Relaxed structures from a DFT study of Ga on Zn's site next to a vacancy of In in InGaZnO4 (P2/m)

They can include metastable forms and reference structures, such as a clean host or a free molecule. Learned potentials proposed many of the starting structures, and made any amorphous part.

A periodic cell (Ga25In23O96Zn23, charge -1, net moment 1 μB), relaxed in HSE06:
167
Lattice="-9.4983 3.2922 -8.6329 -2.0037 -9.8765 8.6329 -7.7547 6.5843 8.6329" pbc="T T T"
O -11.445 4.921 -5.417
O -8.611 3.29 -5.3
In -10.494 -0.028 -4.311
In -7.619 1.639 -4.308
In -10.5 3.285 -4.258
O -6.639 -0.007 -3.315
O -12.417 3.285 -3.302
O -9.553 -1.647 -3.187
O -9.551 1.624 -3.188
Ga -9.558 -1.646 -1.258
Zn -12.446 -0.004 -1.326
Zn -6.69 -0.007 -1.329
Ga -3.784 1.637 -1.27
Zn -12.452 3.284 -1.308
Zn -6.684 3.282 -1.307
Zn -12.456 6.583 -1.299
Ga -15.31 8.215 -1.265
Ga -9.553 1.638 -1.237
Ga -9.562 4.935 -1.229
O -10.474 3.276 -1.079
O -10.482 -3.269 -0.964
O -10.472 -0.005 -1.026
O -4.7 0 -1.037
O -7.713 1.629 -0.954
O -7.72 -1.645 -0.915
O -13.468 1.633 -0.936
O -13.474 4.93 -0.927
O -9.553 -4.956 0.918
O -3.757 -1.641 0.911
O -3.759 1.647 0.9
O -9.534 1.657 0.923
O -15.295 4.925 0.948
O -9.574 4.935 0.853
O -15.307 8.253 0.918
O -12.57 -3.296 1.049
O -9.538 -1.631 0.963
O -6.777 0.006 1.035
O -1.036 0.004 1.017
O -12.55 3.277 1.045
O -6.764 3.276 0.965
O -12.556 6.575 1.034
O -6.783 -3.281 1.054
O -12.557 -0.001 1.068
Ga -7.698 -4.939 1.235
Ga -7.698 -1.634 1.25
Zn -10.563 -3.285 1.31
Zn -4.793 -3.291 1.313
Ga -13.475 -1.643 1.271
Ga -1.937 -1.641 1.299
Zn -10.564 0.012 1.328
Zn -4.798 0.003 1.312
Ga -13.472 1.641 1.274
Ga -7.689 1.654 1.259
Zn -10.561 3.297 1.344
Ga -13.46 4.928 1.253
Zn -16.311 6.582 1.305
Zn -10.562 -6.584 1.361
O -7.836 4.742 3.093
O -7.711 -4.935 3.184
O -13.485 -1.648 3.213
O -7.696 -1.635 3.194
O -1.941 -1.636 3.213
O -13.491 1.647 3.216
O -7.692 1.645 3.187
O -13.451 4.937 3.193
O -13.461 8.224 3.185
O -10.612 -3.293 3.306
O -4.841 -3.293 3.302
O -10.613 0.016 3.316
O -4.845 -0.005 3.3
O -16.339 3.286 3.315
O -10.618 3.292 3.316
O -4.832 3.287 3.297
O -16.353 6.589 3.301
O -10.612 6.584 3.277
In -6.748 -6.591 4.314
In -3.858 -4.956 4.305
In -9.627 -4.937 4.326
In -12.502 -3.29 4.335
In -6.751 -3.289 4.294
In -3.882 -1.651 4.324
In -9.634 -1.633 4.313
In -12.52 0.008 4.319
In -6.757 0.024 4.314
In -3.899 1.644 4.333
In -9.617 1.668 4.318
In -12.495 3.302 4.321
In -6.758 3.398 4.306
In -15.386 4.936 4.314
In -9.563 4.968 4.285
In -12.482 6.581 4.313
In -15.409 -1.685 4.42
In -15.406 1.686 4.436
O -8.645 -6.585 5.323
O -14.384 -3.331 5.345
O -8.651 -3.284 5.307
O -2.903 -3.296 5.321
O -14.423 -0.002 5.338
O -8.657 0.008 5.321
O -8.656 3.291 5.347
O -5.812 -8.228 5.438
O -2.906 -6.573 5.354
O -11.551 -4.939 5.446
O -5.805 -4.923 5.432
O -11.565 -1.637 5.432
O -5.808 -1.648 5.431
O -11.564 1.649 5.44
O -5.815 1.65 5.434
O -14.37 3.331 5.357
O -11.554 4.933 5.446
O -17.185 1.81 5.54
Ga -8.705 6.588 7.246
Zn -2.941 -6.568 7.317
Zn -8.729 -3.288 7.296
Zn -14.441 0.002 7.336
Zn -8.7 0.009 7.321
Zn -14.441 3.298 7.337
Zn -8.689 3.287 7.312
Ga -5.802 -4.939 7.364
Ga -11.565 -1.642 7.394
Ga -5.805 -1.639 7.371
Ga -11.557 1.648 7.38
Ga -5.812 1.646 7.368
Ga -17.311 1.667 7.386
Ga -11.539 4.949 7.367
O -6.682 -6.593 7.572
O -12.48 -3.289 7.553
O -6.726 -3.291 7.586
O -18.333 0.001 7.575
O -12.472 0.015 7.567
O -6.709 -0.001 7.57
O -12.445 3.305 7.612
O -3.906 -8.3 7.68
O -9.715 -4.945 7.674
O -3.969 -4.937 7.713
O -15.464 -1.63 7.748
O -9.722 -1.638 7.666
O -9.724 1.666 7.695
O -6.73 3.275 7.653
O -9.659 5.017 7.684
O -15.454 1.643 7.759
O -5.806 -1.65 9.548
O -11.574 -1.649 9.493
O -5.81 -4.932 9.552
O -8.777 0.014 9.608
O -11.542 1.635 9.571
O -8.834 -3.289 9.652
O -14.535 -0.002 9.701
O -8.81 3.307 9.666
Zn -6.876 -3.29 9.803
Ga -3.947 -8.233 9.939
Ga -9.727 -4.955 9.889
Zn -12.574 -3.293 9.94
Ga -15.461 -1.644 9.87
Ga -9.729 -1.628 9.903
Ga -9.7 1.64 9.893
Zn -6.807 -6.588 9.957
Zn -12.556 -0.01 9.982
Zn -6.819 -0.005 9.972
O -9.838 -1.449 11.741
O -6.672 -3.288 11.82
O -9.688 1.652 11.825
O -12.618 0.001 11.958
In -11.569 -1.673 12.924
In -8.759 -0.107 12.955
O -10.892 -3.291 14.076
O -7.69 -5.099 14.152

A periodic cell (Ga25In23O96Zn23, charge -2), relaxed in HSE06:
167
Lattice="-9.4983 3.2922 -8.6329 -2.0037 -9.8765 8.6329 -7.7547 6.5843 8.6329" pbc="T T T"
O -11.446 4.923 -5.426
O -8.614 3.29 -5.298
In -10.495 -0.03 -4.313
In -7.622 1.631 -4.311
In -10.504 3.293 -4.262
O -6.646 -0.023 -3.319
O -12.417 3.308 -3.305
O -9.555 -1.644 -3.187
O -9.554 1.627 -3.194
Zn -12.467 6.61 -1.352
Ga -9.552 -1.648 -1.262
Zn -12.44 -0.001 -1.32
Zn -6.694 -0.018 -1.333
Ga -3.787 1.63 -1.275
Zn -12.452 3.3 -1.307
Zn -6.687 3.28 -1.309
Ga -15.309 8.209 -1.259
Ga -9.551 1.64 -1.242
Ga -9.563 4.942 -1.235
O -10.468 3.279 -1.089
O -10.46 -0.005 -1.029
O -4.705 -0.008 -1.042
O -13.452 1.643 -0.961
O -7.713 1.62 -0.962
O -10.481 -3.262 -0.945
O -7.713 -1.663 -0.922
O -13.472 4.956 -0.945
O -9.573 4.941 0.844
O -9.554 -4.957 0.928
O -3.762 -1.646 0.91
O -3.759 1.638 0.891
O -9.533 1.662 0.919
O -15.287 4.925 0.943
O -15.311 8.252 0.929
O -12.567 -3.307 1.027
O -9.53 -1.626 0.968
O -12.547 0.001 1.033
O -6.779 0.003 1.033
O -1.04 -0.001 1.016
O -12.541 3.292 1.016
O -6.77 3.275 0.952
O -12.555 6.578 1.048
O -6.782 -3.28 1.073
Ga -7.695 -4.939 1.243
Ga -13.454 4.935 1.249
Zn -10.563 -3.281 1.311
Zn -4.801 -3.292 1.329
Ga -13.469 -1.642 1.262
Ga -7.694 -1.64 1.262
Ga -1.944 -1.643 1.305
Zn -10.562 0.013 1.329
Zn -4.799 0.001 1.318
Ga -13.462 1.645 1.267
Ga -7.69 1.654 1.262
Zn -10.558 3.304 1.343
Zn -16.312 6.576 1.304
Zn -10.565 -6.584 1.363
O -7.855 4.726 3.083
O -7.712 -4.932 3.195
O -13.423 -1.658 3.182
O -7.692 -1.635 3.206
O -1.947 -1.633 3.216
O -7.694 1.641 3.187
O -13.429 1.661 3.186
O -13.452 4.933 3.189
O -13.466 8.222 3.19
O -10.607 -3.294 3.305
O -4.842 -3.289 3.319
O -10.604 0.015 3.314
O -4.843 0 3.302
O -16.358 3.295 3.293
O -10.619 3.292 3.313
O -4.851 3.276 3.272
O -16.354 6.582 3.3
O -10.615 6.58 3.276
In -6.749 -6.591 4.316
In -3.861 -4.957 4.319
In -9.629 -4.933 4.332
In -12.511 -3.274 4.326
In -6.75 -3.289 4.326
In -15.452 -1.602 4.333
In -9.632 -1.634 4.322
In -3.886 -1.642 4.343
In -12.523 0.007 4.307
In -6.754 0.025 4.325
In -15.45 1.601 4.347
In -9.617 1.667 4.316
In -3.903 1.672 4.328
In -12.507 3.286 4.318
In -6.755 3.407 4.304
In -15.391 4.909 4.31
In -9.571 4.961 4.282
In -12.489 6.573 4.306
O -8.652 -6.592 5.321
O -14.405 -3.28 5.303
O -8.656 -3.285 5.32
O -2.898 -3.292 5.322
O -8.658 0.012 5.326
O -14.395 3.281 5.32
O -8.657 3.29 5.346
O -5.816 -8.238 5.433
O -2.905 -6.582 5.356
O -11.56 -4.93 5.439
O -5.803 -4.935 5.44
O -11.554 -1.634 5.437
O -5.806 -1.637 5.441
O -14.368 -0.002 5.37
O -11.551 1.647 5.444
O -5.819 1.652 5.432
O -11.563 4.925 5.443
O -17.173 1.852 5.567
Ga -8.704 6.581 7.242
Zn -2.938 -6.573 7.32
Zn -8.702 -3.288 7.332
Zn -14.434 0.004 7.326
Zn -8.701 0.01 7.326
Zn -14.453 3.276 7.29
Zn -8.692 3.285 7.309
Ga -5.802 -4.934 7.395
Ga -11.562 -1.642 7.392
Ga -5.804 -1.644 7.404
Ga -11.557 1.648 7.378
Ga -17.305 1.673 7.394
Ga -5.813 1.651 7.365
Ga -11.546 4.941 7.364
O -12.492 -3.286 7.543
O -6.688 -6.604 7.56
O -6.718 -3.291 7.56
O -18.335 0.001 7.579
O -12.459 0.016 7.598
O -6.713 0.009 7.563
O -12.457 3.3 7.605
O -3.909 -8.31 7.671
O -9.718 -4.946 7.662
O -3.955 -4.939 7.692
O -9.72 -1.638 7.668
O -9.727 1.67 7.702
O -6.741 3.272 7.674
O -9.665 5.013 7.682
O -15.464 -1.622 7.775
O -15.45 1.638 7.789
O -5.798 -4.949 9.505
O -11.569 -1.66 9.495
O -5.79 -1.636 9.504
O -8.819 -3.293 9.632
O -8.782 0.014 9.604
O -11.544 1.643 9.583
O -14.531 -0.001 9.724
O -8.816 3.306 9.678
Ga -3.948 -8.235 9.933
Zn -6.807 -6.587 9.941
Ga -9.72 -4.948 9.884
Zn -12.579 -3.294 9.935
Ga -15.46 -1.642 9.869
Ga -9.72 -1.64 9.901
Ga -9.703 1.637 9.901
Zn -6.842 -3.291 9.994
Zn -12.549 -0.014 9.978
Zn -6.816 -0.009 9.958
O -9.852 -1.443 11.735
O -9.693 1.65 11.831
O -6.605 -3.289 11.865
O -12.617 0 11.959
In -11.573 -1.676 12.922
In -8.756 -0.12 12.956
O -10.895 -3.299 14.072
O -7.679 -5.146 14.179

A periodic cell (Ga25In23O96Zn23, charge -1, net moment 1 μB), relaxed in DD-r2SCAN (24.7% exact exchange):
167
Lattice="-9.4467 3.2725 -8.5453 -1.9887 -9.8174 8.5453 -7.7065 6.545 8.5453" pbc="T T T"
O -11.379 4.89 -5.368
O -8.563 3.269 -5.25
In -10.434 -0.028 -4.269
In -7.575 1.629 -4.263
In -10.44 3.265 -4.216
O -6.6 -0.008 -3.278
O -12.347 3.266 -3.266
O -9.499 -1.64 -3.152
O -9.497 1.613 -3.153
Zn -12.372 -0.004 -1.306
Zn -6.648 -0.008 -1.307
Zn -12.379 3.265 -1.288
Zn -6.642 3.263 -1.289
Zn -12.382 6.545 -1.28
Ga -9.504 -1.638 -1.239
Ga -9.499 1.628 -1.22
Ga -3.762 1.628 -1.25
Ga -9.509 4.906 -1.216
Ga -15.223 8.169 -1.244
O -10.413 3.256 -1.067
O -10.421 -3.252 -0.952
O -10.411 -0.006 -1.013
O -4.671 -0.001 -1.025
O -7.675 -1.636 -0.907
O -13.391 1.624 -0.928
O -7.669 1.619 -0.946
O -13.397 4.902 -0.92
O -9.517 4.906 0.843
O -9.493 -4.926 0.911
O -3.733 -1.632 0.902
O -9.476 1.648 0.912
O -3.736 1.638 0.89
O -6.723 3.258 0.95
O -15.204 4.895 0.936
O -15.214 8.203 0.91
O -12.497 -3.275 1.035
O -6.742 -3.262 1.04
O -9.48 -1.621 0.952
O -6.737 0.006 1.019
O -1.028 0.004 0.999
O -12.476 3.258 1.03
O -12.482 6.536 1.02
O -12.483 0 1.052
Ga -7.649 -4.91 1.219
Ga -13.396 -1.632 1.248
Ga -7.65 -1.624 1.229
Ga -7.641 1.645 1.237
Ga -13.378 4.9 1.233
Zn -10.5 -6.545 1.34
Zn -10.503 -3.265 1.289
Zn -4.766 -3.272 1.291
Ga -1.923 -1.632 1.277
Zn -10.503 0.012 1.304
Zn -4.771 0.003 1.289
Ga -13.392 1.631 1.251
Zn -10.5 3.278 1.319
Zn -16.216 6.542 1.284
O -7.663 -4.906 3.149
O -7.786 4.718 3.056
O -13.408 -1.637 3.175
O -7.648 -1.624 3.157
O -1.926 -1.627 3.176
O -13.414 1.638 3.177
O -7.644 1.638 3.15
O -13.37 4.909 3.156
O -10.549 6.545 3.24
O -13.38 8.175 3.151
O -10.549 -3.273 3.267
O -4.81 -3.273 3.264
O -10.55 0.017 3.275
O -4.815 -0.005 3.261
O -16.241 3.267 3.276
O -10.553 3.274 3.276
O -4.801 3.268 3.258
O -16.255 6.55 3.264
In -9.505 4.939 4.241
In -6.704 -6.552 4.269
In -9.569 -4.907 4.281
In -3.833 -4.927 4.259
In -12.429 -3.27 4.286
In -6.709 -3.269 4.251
In -9.575 -1.622 4.266
In -3.856 -1.641 4.278
In -12.445 0.008 4.271
In -6.714 0.025 4.269
In -3.874 1.635 4.287
In -9.558 1.659 4.272
In -12.42 3.282 4.274
In -6.716 3.378 4.261
In -15.294 4.907 4.269
In -12.406 6.541 4.27
In -15.318 -1.674 4.376
In -15.314 1.677 4.391
O -8.592 -6.546 5.271
O -2.887 -6.533 5.303
O -14.298 -3.312 5.292
O -8.599 -3.264 5.254
O -2.883 -3.276 5.269
O -14.335 -0.002 5.285
O -8.605 0.008 5.268
O -14.283 3.311 5.305
O -8.604 3.271 5.295
O -5.772 -8.179 5.386
O -11.482 -4.909 5.39
O -5.768 -4.894 5.378
O -11.496 -1.627 5.376
O -5.771 -1.636 5.376
O -11.495 1.639 5.385
O -5.779 1.643 5.38
O -11.482 4.903 5.393
O -17.085 1.795 5.485
Zn -8.674 -3.268 7.227
Zn -8.634 3.268 7.245
Ga -8.648 6.548 7.187
Zn -2.92 -6.529 7.251
Ga -5.767 -4.908 7.294
Ga -11.498 -1.632 7.319
Ga -5.77 -1.629 7.3
Zn -14.352 0.002 7.266
Zn -8.643 0.01 7.251
Ga -11.488 1.638 7.31
Ga -5.777 1.638 7.3
Ga -17.209 1.654 7.318
Zn -14.351 3.278 7.27
Ga -11.469 4.917 7.299
O -6.639 -6.552 7.497
O -12.404 -3.27 7.476
O -6.685 -3.271 7.503
O -18.223 0.002 7.507
O -12.396 0.015 7.492
O -6.666 0.001 7.494
O -12.369 3.284 7.537
O -3.88 -8.25 7.607
O -9.658 -4.916 7.592
O -3.943 -4.906 7.634
O -9.664 -1.627 7.585
O -9.666 1.656 7.615
O -6.687 3.258 7.578
O -9.6 4.986 7.61
O -15.371 -1.62 7.666
O -15.361 1.632 7.678
O -11.501 -1.64 9.395
O -5.768 -1.643 9.448
O -5.772 -4.899 9.452
O -8.78 -3.269 9.543
O -8.722 0.013 9.504
O -11.469 1.624 9.474
O -14.446 -0.001 9.6
O -8.754 3.285 9.565
Zn -6.837 -3.27 9.695
Ga -3.918 -8.184 9.827
Zn -6.764 -6.547 9.846
Ga -9.664 -4.925 9.777
Zn -12.497 -3.273 9.83
Ga -15.363 -1.634 9.766
Ga -9.667 -1.619 9.79
Ga -9.637 1.628 9.784
Zn -12.48 -0.011 9.87
Zn -6.776 -0.006 9.861
O -9.772 -1.444 11.616
O -6.634 -3.267 11.697
O -9.624 1.64 11.701
O -12.537 -0.001 11.831
In -11.495 -1.664 12.792
In -8.702 -0.106 12.822
O -10.821 -3.272 13.941
O -7.643 -5.063 14.011

A periodic cell (Ga25In23O96Zn23, charge -2), relaxed in DD-r2SCAN (24.7% exact exchange):
167
Lattice="-9.4467 3.2725 -8.5453 -1.9887 -9.8174 8.5453 -7.7065 6.545 8.5453" pbc="T T T"
O -11.381 4.891 -5.375
O -8.567 3.268 -5.247
In -10.436 -0.033 -4.271
In -7.579 1.619 -4.266
In -10.445 3.271 -4.219
O -6.608 -0.025 -3.281
O -12.348 3.287 -3.269
O -9.502 -1.638 -3.152
O -9.5 1.614 -3.159
Zn -12.366 -0.003 -1.3
Zn -6.652 -0.02 -1.31
Ga -3.766 1.62 -1.255
Zn -12.379 3.28 -1.288
Zn -6.646 3.259 -1.291
Zn -12.396 6.571 -1.331
Ga -9.499 -1.642 -1.242
Ga -9.498 1.628 -1.225
Ga -9.511 4.912 -1.222
Ga -15.222 8.163 -1.239
O -10.408 3.258 -1.077
O -10.399 -0.007 -1.015
O -4.676 -0.009 -1.029
O -13.376 1.633 -0.955
O -7.669 1.609 -0.954
O -10.421 -3.247 -0.934
O -7.67 -1.655 -0.913
O -13.396 4.926 -0.937
O -9.515 4.911 0.834
O -9.496 -4.929 0.922
O -3.739 -1.637 0.901
O -3.737 1.628 0.881
O -9.476 1.652 0.909
O -6.73 3.256 0.937
O -15.197 4.894 0.931
O -15.22 8.201 0.922
O -12.494 -3.287 1.013
O -9.473 -1.618 0.957
O -12.475 0.001 1.018
O -6.74 0.002 1.017
O -1.033 -0.003 1
O -12.468 3.271 1
O -12.482 6.537 1.033
O -6.742 -3.263 1.058
Ga -7.648 -4.911 1.227
Ga -13.39 -1.632 1.24
Ga -7.647 -1.631 1.24
Ga -13.383 1.635 1.244
Ga -7.643 1.644 1.24
Ga -13.374 4.905 1.229
Zn -10.504 -6.546 1.342
Zn -10.504 -3.262 1.291
Zn -4.774 -3.275 1.305
Ga -1.93 -1.636 1.282
Zn -10.502 0.013 1.304
Zn -4.773 0.001 1.295
Zn -10.498 3.284 1.318
Zn -16.218 6.534 1.285
O -7.806 4.699 3.046
O -13.346 -1.649 3.145
O -7.647 1.633 3.149
O -13.351 1.651 3.149
O -7.665 -4.904 3.161
O -7.645 -1.625 3.168
O -1.933 -1.625 3.179
O -4.822 3.255 3.233
O -13.372 4.902 3.153
O -10.553 6.539 3.239
O -13.386 8.17 3.156
O -10.545 -3.275 3.268
O -4.811 -3.271 3.28
O -10.542 0.015 3.273
O -4.813 -0.001 3.264
O -16.261 3.276 3.254
O -10.556 3.273 3.273
O -16.257 6.541 3.264
In -9.513 4.931 4.238
In -6.706 -6.554 4.271
In -9.572 -4.905 4.289
In -3.835 -4.93 4.273
In -12.439 -3.256 4.28
In -6.708 -3.27 4.28
In -15.361 -1.593 4.285
In -9.575 -1.625 4.275
In -3.861 -1.634 4.297
In -12.449 0.007 4.26
In -6.713 0.026 4.279
In -15.358 1.591 4.299
In -9.56 1.657 4.269
In -3.879 1.661 4.283
In -12.432 3.265 4.274
In -6.714 3.387 4.259
In -15.3 4.878 4.267
In -12.414 6.531 4.263
O -8.599 -6.554 5.269
O -2.887 -6.544 5.305
O -14.321 -3.26 5.251
O -8.603 -3.265 5.267
O -2.879 -3.274 5.27
O -14.283 -0.003 5.316
O -8.606 0.011 5.271
O -14.309 3.259 5.269
O -8.606 3.269 5.295
O -5.777 -8.191 5.38
O -11.492 -4.901 5.384
O -5.767 -4.906 5.385
O -11.486 -1.625 5.381
O -5.771 -1.628 5.385
O -11.482 1.636 5.39
O -5.784 1.644 5.379
O -11.491 4.893 5.392
O -17.072 1.835 5.512
Zn -14.365 3.253 7.225
Zn -8.638 3.264 7.243
Ga -8.647 6.54 7.182
Zn -2.917 -6.536 7.254
Ga -5.768 -4.905 7.322
Zn -8.648 -3.269 7.261
Ga -11.495 -1.634 7.318
Ga -5.77 -1.634 7.329
Zn -14.347 0.003 7.258
Zn -8.646 0.01 7.254
Ga -11.49 1.636 7.308
Ga -5.779 1.642 7.296
Ga -17.203 1.658 7.326
Ga -11.477 4.909 7.297
O -6.646 -6.566 7.483
O -12.418 -3.267 7.466
O -6.676 -3.272 7.484
O -18.224 0 7.511
O -12.385 0.014 7.524
O -6.671 0.009 7.486
O -12.383 3.278 7.531
O -3.884 -8.261 7.597
O -9.662 -4.918 7.578
O -3.931 -4.91 7.612
O -9.663 -1.628 7.585
O -9.669 1.659 7.623
O -6.699 3.254 7.598
O -9.606 4.981 7.608
O -15.373 -1.612 7.695
O -15.359 1.625 7.709
O -5.761 -4.92 9.407
O -11.497 -1.653 9.397
O -5.752 -1.627 9.406
O -8.765 -3.275 9.523
O -8.727 0.011 9.501
O -11.471 1.631 9.485
O -14.442 -0.003 9.625
O -8.761 3.284 9.576
Ga -3.92 -8.187 9.823
Zn -6.766 -6.547 9.83
Ga -9.658 -4.918 9.772
Zn -12.503 -3.275 9.825
Ga -15.364 -1.634 9.766
Ga -9.657 -1.633 9.788
Zn -6.775 -0.011 9.847
Ga -9.641 1.624 9.792
Zn -6.803 -3.272 9.876
Zn -12.473 -0.017 9.867
O -9.787 -1.439 11.61
O -6.564 -3.269 11.735
O -9.63 1.636 11.707
O -12.538 -0.003 11.833
In -11.499 -1.669 12.79
In -8.699 -0.121 12.823
O -10.824 -3.281 13.937
O -7.631 -5.111 14.037

A periodic cell (Ga25In23O96Zn23, charge -1, net moment 1 μB), relaxed in r2SCAN:
167
Lattice="-9.5138 3.2959 -8.5977 -2.0024 -9.8877 8.5977 -7.7605 6.5918 8.5977" pbc="T T T"
O -11.46 4.924 -5.405
O -8.622 3.293 -5.281
In -10.509 -0.031 -4.292
In -7.631 1.634 -4.287
In -10.517 3.29 -4.242
O -6.653 -0.019 -3.291
O -12.437 3.297 -3.276
O -9.568 -1.656 -3.171
O -9.565 1.624 -3.17
Zn -12.458 -0.003 -1.298
Zn -6.698 -0.017 -1.313
Zn -12.466 3.298 -1.288
Zn -6.696 3.282 -1.289
Zn -12.479 6.614 -1.322
Ga -15.324 8.233 -1.26
Ga -9.568 -1.654 -1.245
Ga -9.568 1.638 -1.224
Ga -3.791 1.633 -1.249
Ga -9.583 4.945 -1.219
O -10.489 3.279 -1.069
O -10.494 -3.28 -0.957
O -10.484 -0.009 -1.016
O -4.714 -0.004 -1.024
O -7.721 -1.664 -0.914
O -13.486 1.641 -0.924
O -7.722 1.622 -0.946
O -13.482 4.955 -0.937
O -9.589 4.95 0.846
O -9.564 -4.964 0.919
O -3.765 -1.649 0.906
O -3.762 1.639 0.892
O -9.549 1.66 0.916
O -6.773 3.278 0.943
O -15.309 4.94 0.925
O -15.326 8.263 0.917
O -12.57 -3.307 1.025
O -9.548 -1.637 0.951
O -12.554 0 1.028
O -6.781 -0.001 1.024
O -1.026 -0.001 0.997
O -12.554 3.294 1.011
O -12.565 6.59 1.026
O -6.786 -3.289 1.061
Ga -7.703 -4.948 1.225
Ga -7.702 -1.644 1.235
Ga -7.698 1.651 1.241
Ga -13.467 4.946 1.234
Zn -10.569 -3.294 1.302
Zn -4.807 -3.298 1.3
Ga -13.47 -1.646 1.252
Ga -1.937 -1.646 1.28
Zn -10.569 0.009 1.315
Zn -4.805 -0.003 1.301
Ga -13.467 1.647 1.253
Zn -10.571 3.307 1.326
Zn -16.329 6.595 1.292
Zn -10.57 -6.591 1.35
O -7.846 4.757 3.068
O -7.724 -4.941 3.178
O -13.457 -1.655 3.175
O -7.707 -1.634 3.181
O -1.944 -1.64 3.195
O -7.7 1.65 3.167
O -13.464 1.656 3.174
O -13.466 4.943 3.169
O -13.479 8.233 3.175
O -10.613 -3.298 3.29
O -4.843 -3.295 3.286
O -10.614 0.015 3.293
O -4.849 -0.006 3.282
O -16.371 3.299 3.265
O -10.627 3.301 3.29
O -4.849 3.279 3.252
O -16.371 6.591 3.278
O -10.626 6.596 3.259
In -6.756 -6.599 4.296
In -3.861 -4.961 4.295
In -9.638 -4.942 4.321
In -12.52 -3.287 4.314
In -6.759 -3.293 4.272
In -3.884 -1.65 4.312
In -15.446 -1.633 4.304
In -9.641 -1.634 4.306
In -12.529 0.01 4.299
In -6.762 0.027 4.297
In -15.446 1.632 4.315
In -9.626 1.673 4.299
In -3.902 1.661 4.316
In -12.514 3.3 4.3
In -6.762 3.409 4.282
In -15.405 4.925 4.293
In -9.577 4.976 4.267
In -12.5 6.586 4.297
O -8.654 -6.596 5.322
O -2.907 -6.582 5.346
O -14.418 -3.294 5.298
O -8.652 -3.287 5.319
O -2.905 -3.298 5.32
O -14.424 -0.002 5.317
O -8.662 0.012 5.319
O -14.406 3.293 5.308
O -8.662 3.299 5.331
O -5.817 -8.235 5.428
O -11.567 -4.94 5.429
O -5.816 -4.922 5.429
O -5.82 -1.655 5.426
O -11.568 -1.636 5.419
O -11.567 1.652 5.424
O -5.825 1.654 5.419
O -11.567 4.935 5.429
O -17.191 1.812 5.512
Ga -8.707 6.591 7.235
Zn -2.935 -6.58 7.303
Zn -8.73 -3.29 7.3
Zn -14.456 0.006 7.287
Zn -8.708 0.015 7.304
Ga -5.814 1.658 7.349
Zn -14.463 3.283 7.275
Zn -8.695 3.292 7.289
Ga -11.558 4.948 7.348
Ga -5.81 -4.944 7.352
Ga -11.584 -1.642 7.37
Ga -5.813 -1.641 7.355
Ga -17.322 1.664 7.353
Ga -11.574 1.651 7.36
O -12.507 -3.29 7.519
O -12.491 0.017 7.55
O -6.693 -6.599 7.568
O -9.726 -4.951 7.645
O -6.734 -3.294 7.62
O -9.73 -1.636 7.643
O -18.347 0.002 7.552
O -6.717 0.002 7.564
O -12.476 3.306 7.584
O -6.739 3.29 7.625
O -3.906 -8.309 7.657
O -3.971 -4.946 7.689
O -15.476 -1.62 7.726
O -15.464 1.64 7.739
O -9.734 1.674 7.667
O -9.671 5.016 7.661
O -5.809 -4.942 9.521
O -11.587 -1.654 9.453
O -5.806 -1.646 9.517
O -11.557 1.638 9.53
O -8.817 -3.292 9.575
O -8.784 0.018 9.551
O -8.809 3.309 9.621
O -14.541 0 9.674
Ga -9.73 -4.956 9.833
Zn -6.849 -3.293 9.847
Ga -15.472 -1.641 9.823
Ga -9.733 -1.632 9.848
Ga -9.71 1.646 9.844
Ga -3.94 -8.246 9.882
Zn -6.818 -6.608 9.89
Zn -12.592 -3.293 9.891
Zn -12.569 -0.011 9.93
Zn -6.829 0.01 9.901
O -6.678 -3.295 11.744
O -9.848 -1.456 11.682
O -9.698 1.651 11.773
O -12.626 0.004 11.906
In -11.58 -1.675 12.877
In -8.762 -0.113 12.9
O -10.888 -3.297 14.027
O -7.683 -5.107 14.091
